Relaxed point defects in ScP (Fm-3m)

Each is one defect in a periodic cell, named by the atoms that it adds and removes. Nearby atoms may have rearranged, and its site needn't be the most stable one. Unless it was free, the lattice is the bulk crystal's, which may come from another functional.

One interstitial H atom (HP16Sc16), relaxed in r2SCAN+rVV10 with the lattice free:
33
Lattice="-5.3097 5.33 5.3097 -5.2894 -5.2894 5.2894 5.33 -5.3097 5.3097" pbc="T T T"
P -0.002 -0.015 2.627
P -0.013 -2.676 5.292
Sc 2.645 -2.673 5.286
Sc -2.682 -2.612 5.307
P -2.665 -0.012 5.29
Sc -0.01 -0.018 5.286
Sc -2.651 2.593 5.276
P 0.013 -5.32 7.947
Sc 2.669 -5.327 7.945
Sc -5.311 -2.652 7.936
Sc -0.002 -2.665 7.944
P 2.652 -2.675 7.942
P -2.657 -2.65 7.947
P -5.323 0 7.948
Sc -2.664 0.006 7.945
P -0.012 -0.011 7.942
Sc -5.314 2.663 7.939
P -2.662 2.666 7.936
Sc -2.631 -5.294 7.989
H -7.162 0.815 9.787
P 0.008 -7.96 10.592
P -2.644 -5.307 10.593
Sc 0.01 -5.304 10.599
P -5.297 -2.654 10.592
Sc -2.641 -2.653 10.599
P 0.019 -2.644 10.597
P -8.018 -0.041 10.643
Sc -5.259 -0.015 10.617
P -2.659 0.003 10.599
Sc -0.054 0.016 10.586
Sc -2.662 -5.325 13.194
Sc -5.299 -2.644 13.246
P -2.647 -2.656 13.257
